Relaxed structures: I41/a CaMoO4(112) on R-3m Sb2Te3(0001)

2 cells of CaMoO4(112) on 6 of Sb2Te3(0001), with [1-10] along [10-10]; the film is strained by +0.7% and −4.8% in the plane and +2.1% along its normal. The learned potential PET-MAD placed the film on the substrate, for up to three pairs of terminations. DFT then relaxed up to 6 Å on each side of the interface, with the rest of the substrate held and the rest of the film rigid, and the same atoms of each slab alone.

The interface (24 Ca, 24 Mo, 96 O, 36 Sb and 54 Te atoms), relaxed in r2SCAN+rVV10:
234
Lattice="0 7.4168 0 -12.8462 0 0 0 0 64" pbc="T T F"
Te -12.841 0 7.364
Te -8.559 0 7.364
Te -4.277 0 7.364
Te -10.7 3.709 7.364
Te -6.418 3.709 7.364
Te -2.136 3.709 7.364
Sb -10.701 1.239 9.055
Sb -6.419 1.239 9.055
Sb -2.137 1.239 9.055
Sb -12.842 4.948 9.055
Sb -8.56 4.948 9.055
Sb -4.278 4.948 9.055
Te -12.844 2.474 11.027
Te -8.562 2.474 11.027
Te -4.28 2.474 11.027
Te -10.703 6.183 11.027
Te -6.421 6.183 11.027
Te -2.139 6.183 11.027
Sb -8.564 0 12.995
Sb -4.282 0 12.995
Sb 0 0 12.995
Sb -10.705 3.708 12.995
Sb -6.423 3.708 12.995
Sb -2.141 3.708 12.995
Te -10.705 1.236 14.696
Te -6.423 1.236 14.696
Te -2.141 1.236 14.696
Te -8.564 4.944 14.696
Te -4.282 4.944 14.696
Te 0 4.944 14.696
Te -8.564 2.472 17.725
Te -4.282 2.472 17.725
Te 0 2.472 17.725
Te -10.705 6.181 17.725
Te -6.423 6.181 17.725
Te -2.141 6.181 17.725
Sb -8.564 0 19.426
Sb -4.282 0 19.426
Sb 0 0 19.426
Sb -10.705 3.708 19.426
Sb -6.423 3.708 19.426
Sb -2.141 3.708 19.426
Te -10.705 1.236 21.4
Te -6.423 1.236 21.4
Te -2.141 1.236 21.4
Te -8.564 4.944 21.4
Te -4.282 4.944 21.4
Te 0 4.944 21.4
Sb -8.564 2.472 23.374
Sb -4.282 2.472 23.374
Sb 0 2.472 23.374
Sb -10.705 6.181 23.374
Sb -6.423 6.181 23.374
Sb -2.141 6.181 23.374
Te -8.564 0 25.075
Te -4.282 0 25.075
Te 0 0 25.075
Te -10.705 3.708 25.075
Te -6.423 3.708 25.075
Te -2.141 3.708 25.075
Te -10.705 1.236 28.104
Te -6.423 1.236 28.104
Te -2.141 1.236 28.104
Te -8.564 4.944 28.104
Te -4.282 4.944 28.104
Te 0 4.944 28.104
Sb -8.564 2.472 29.805
Sb -4.282 2.472 29.805
Sb 0 2.472 29.805
Sb -10.705 6.181 29.805
Sb -6.423 6.181 29.805
Sb -2.141 6.181 29.805
Te -0.014 7.41 31.737
Te -10.688 3.721 31.837
Te -2.149 3.752 31.77
Te -8.552 7.373 31.786
Te -4.279 7.41 31.764
Te -6.424 3.715 31.853
Sb -10.716 1.19 33.749
Sb -2.134 1.238 33.734
Sb -6.406 1.185 33.777
Sb -8.574 4.886 33.832
Sb -4.272 4.942 33.801
Sb -12.843 4.95 33.781
Te -8.599 2.328 35.424
Te -12.825 2.465 35.395
Te -4.268 2.454 35.421
Te -10.741 6.174 35.506
Te -6.39 6.178 35.54
Te -2.118 6.305 35.471
O -2.071 4.089 37.432
O -8.43 4.401 37.484
O -11.251 3.986 38.343
O -4.806 3.988 38.393
O -7.016 2.223 38.526
O -0.59 2.171 38.583
O -10.938 1.012 38.705
O -4.529 1.004 38.718
Mo -2.273 4.359 39.103
Mo -11.819 2.521 39.152
Mo -5.411 2.514 39.158
Mo -8.67 4.453 39.168
Ca -11.785 6.191 39.208
Ca -5.346 6.194 39.193
Ca -8.719 0.81 39.267
Ca -2.3 0.769 39.262
O -3.098 5.964 39.254
O -9.558 6.004 39.416
O -0.678 4.771 39.8
O -9.326 2.925 39.921
O -7.08 4.82 39.883
O -2.918 2.889 39.964
O -6.73 0.287 40.477
O -0.306 0.264 40.49
O -11.877 2.789 40.928
O -5.488 2.769 40.934
O -9.329 0.321 41.494
O -2.909 0.289 41.468
O -11.499 5.904 41.593
O -5.063 5.895 41.574
O -9.014 4.759 41.985
O -2.588 4.752 41.971
Mo -6.762 0.633 42.231
Mo -0.339 0.619 42.239
Ca -0.315 4.332 42.235
Ca -9.965 2.542 42.278
Ca -3.547 2.53 42.274
Ca -6.735 4.344 42.255
Mo -3.489 6.242 42.304
Mo -9.914 6.256 42.301
O -7.673 2.124 42.536
O -1.254 2.111 42.525
O -11.605 0.932 42.969
O -5.178 0.926 42.963
O -7.398 6.611 43.071
O -0.984 6.6 43.08
O -11.256 4.011 43.636
O -4.833 4.011 43.636
O -9.984 6.519 44.053
O -3.561 6.519 44.053
O -7.423 3.969 44.607
O -1 3.969 44.607
O -9.591 2.174 44.721
O -3.168 2.174 44.721
O -7.126 1.002 45.148
O -0.703 1.002 45.148
Ca -11.263 0.625 45.414
Ca -4.84 0.625 45.414
Mo -8.017 2.509 45.448
Mo -1.594 2.509 45.448
Mo -11.303 4.32 45.391
Mo -4.88 4.32 45.391
Ca -8.058 6.202 45.423
Ca -1.635 6.202 45.423
O -12.191 5.828 45.693
O -5.768 5.828 45.693
O -9.725 4.644 46.112
O -3.302 4.644 46.112
O -11.898 2.86 46.234
O -5.475 2.86 46.234
O -9.341 0.303 46.787
O -2.918 0.303 46.787
O -8.069 2.81 47.204
O -1.646 2.81 47.204
O -11.932 0.261 47.758
O -5.509 0.261 47.758
O -7.677 5.882 47.872
O -1.254 5.882 47.872
O -11.635 4.71 48.299
O -5.212 4.71 48.299
Mo -9.389 0.611 48.542
Mo -2.966 0.611 48.542
Ca -12.566 2.494 48.574
Ca -6.143 2.494 48.574
Ca -9.349 4.333 48.565
Ca -2.925 4.333 48.565
Mo -12.526 6.217 48.599
Mo -6.103 6.217 48.599
O -10.277 2.119 48.844
O -3.854 2.119 48.844
O -7.81 0.935 49.263
O -1.387 0.935 49.263
O -9.983 6.568 49.385
O -3.56 6.568 49.385
O -7.427 4.011 49.938
O -1.004 4.011 49.938
O -12.578 6.519 50.355
O -6.155 6.519 50.355
O -10.011 3.931 50.92
O -3.588 3.931 50.92
O -12.226 2.175 51.025
O -5.802 2.175 51.025
O -9.734 0.997 51.481
O -3.311 0.997 51.481
Ca -7.441 0.572 51.735
Ca -1.018 0.572 51.735
Mo -7.506 4.29 51.683
Mo -1.083 4.29 51.683
Mo -10.649 2.492 51.757
Mo -4.226 2.492 51.757
Ca -10.679 6.204 51.771
Ca -4.256 6.204 51.771
O -8.405 5.781 52.003
O -1.982 5.781 52.003
O -12.352 4.643 52.405
O -5.929 4.643 52.405
O -8.075 2.815 52.513
O -1.652 2.815 52.513
O -11.957 0.333 53.108
O -5.534 0.333 53.108
O -10.691 2.846 53.505
O -4.268 2.846 53.505
O -8.083 0.186 54.103
O -1.66 0.186 54.103
O -10.328 5.735 54.197
O -3.904 5.735 54.197
Ca -8.709 2.3 54.705
Ca -2.286 2.3 54.705
Ca -12.092 4.343 54.742
Ca -5.668 4.343 54.742
O -7.905 4.526 54.716
O -1.482 4.526 54.716
Mo -12.041 0.589 54.888
Mo -5.618 0.589 54.888
Mo -8.746 6.115 54.94
Mo -2.323 6.115 54.94
O -6.49 2.11 55.322
O -0.067 2.11 55.322
O -10.437 0.938 55.49
O -4.014 0.938 55.49
O -12.611 6.522 55.666
O -6.188 6.522 55.666
O -8.985 6.28 56.605
O -2.562 6.28 56.605

The strained slab of I41/a CaMoO4(112) alone (24 Ca, 24 Mo and 96 O atoms), relaxed in r2SCAN+rVV10:
144
Lattice="0 7.4168 0 -12.8462 0 0 0 0 33.6" pbc="T T F"
O -8.44 4.258 7.206
O -2.017 4.259 7.206
O -11.228 4.003 8.143
O -4.805 4.003 8.143
O -6.995 2.191 8.315
O -0.572 2.191 8.315
O -10.932 1.02 8.491
O -4.508 1.02 8.491
Mo -11.815 2.533 8.925
Mo -5.392 2.533 8.925
Mo -8.668 4.421 8.874
Mo -2.244 4.421 8.874
Ca -11.75 6.197 9.049
Ca -5.327 6.197 9.049
Ca -8.712 0.82 9.084
Ca -2.288 0.82 9.084
O -9.514 6.009 9.098
O -3.091 6.009 9.099
O -7.08 4.807 9.609
O -0.657 4.807 9.61
O -9.319 2.934 9.718
O -2.896 2.933 9.718
O -6.723 0.283 10.291
O -0.3 0.283 10.291
O -11.889 2.791 10.705
O -5.466 2.792 10.705
O -9.332 0.317 11.283
O -2.909 0.317 11.283
O -11.484 5.904 11.391
O -5.061 5.904 11.391
O -9.007 4.769 11.79
O -2.584 4.769 11.79
Mo -6.761 0.64 12.04
Mo -0.338 0.64 12.04
Ca -6.735 4.343 12.027
Ca -0.312 4.343 12.027
Ca -9.971 2.557 12.061
Ca -3.548 2.557 12.061
Mo -9.904 6.26 12.111
Mo -3.481 6.26 12.111
O -7.677 2.132 12.326
O -1.254 2.132 12.326
O -11.603 0.948 12.77
O -5.18 0.948 12.77
O -7.404 6.62 12.88
O -0.98 6.62 12.88
O -11.259 4.025 13.442
O -4.836 4.025 13.442
O -9.987 6.532 13.859
O -3.564 6.532 13.859
O -7.427 3.982 14.413
O -1.004 3.982 14.413
O -9.595 2.187 14.527
O -3.172 2.187 14.527
O -7.129 1.015 14.954
O -0.706 1.015 14.954
Ca -11.267 0.638 15.22
Ca -4.843 0.638 15.22
Mo -11.307 4.333 15.197
Mo -4.884 4.333 15.197
Ca -8.061 6.215 15.229
Ca -1.638 6.215 15.229
Mo -8.021 2.522 15.254
Mo -1.598 2.522 15.254
O -12.195 5.841 15.499
O -5.772 5.841 15.499
O -9.728 4.657 15.918
O -3.305 4.657 15.918
O -11.901 2.873 16.04
O -5.478 2.873 16.04
O -9.345 0.316 16.593
O -2.921 0.316 16.593
O -8.073 2.824 17.01
O -1.649 2.824 17.01
O -11.935 0.274 17.564
O -5.512 0.274 17.564
O -7.68 5.896 17.678
O -1.257 5.896 17.678
O -11.638 4.724 18.105
O -5.215 4.724 18.105
Mo -9.392 0.625 18.348
Mo -2.969 0.625 18.348
Ca -12.569 2.507 18.381
Ca -6.146 2.507 18.381
Ca -9.352 4.347 18.372
Ca -2.929 4.347 18.372
Mo -12.529 6.23 18.405
Mo -6.106 6.23 18.405
O -10.28 2.133 18.65
O -3.857 2.133 18.65
O -7.813 0.949 19.069
O -1.39 0.949 19.069
O -9.987 6.581 19.191
O -3.564 6.581 19.191
O -7.43 4.025 19.744
O -1.007 4.025 19.744
O -12.581 6.532 20.161
O -6.158 6.532 20.161
O -10.014 3.945 20.727
O -3.591 3.945 20.727
O -12.229 2.188 20.831
O -5.806 2.188 20.831
O -9.737 1.01 21.288
O -3.314 1.01 21.288
Ca -7.444 0.585 21.541
Ca -1.021 0.585 21.541
Mo -7.51 4.303 21.489
Mo -1.087 4.303 21.489
Mo -10.652 2.505 21.562
Mo -4.229 2.505 21.562
Ca -10.683 6.218 21.577
Ca -4.26 6.218 21.577
O -8.408 5.794 21.809
O -1.985 5.794 21.809
O -12.355 4.656 22.212
O -5.932 4.656 22.212
O -8.078 2.828 22.319
O -1.655 2.828 22.319
O -11.96 0.346 22.914
O -5.537 0.346 22.914
O -10.694 2.859 23.311
O -4.271 2.859 23.311
O -8.086 0.199 23.909
O -1.663 0.199 23.909
O -10.331 5.748 24.004
O -3.908 5.748 24.004
Ca -8.713 2.314 24.511
Ca -2.29 2.314 24.511
Ca -12.095 4.356 24.548
Ca -5.672 4.356 24.548
O -7.908 4.54 24.522
O -1.485 4.54 24.522
Mo -12.045 0.603 24.694
Mo -5.621 0.603 24.694
Mo -8.749 6.128 24.746
Mo -2.326 6.128 24.746
O -6.493 2.123 25.128
O -0.07 2.123 25.128
O -10.44 0.951 25.296
O -4.017 0.951 25.296
O -12.614 6.535 25.472
O -6.191 6.535 25.472
O -8.988 6.294 26.411
O -2.565 6.294 26.411
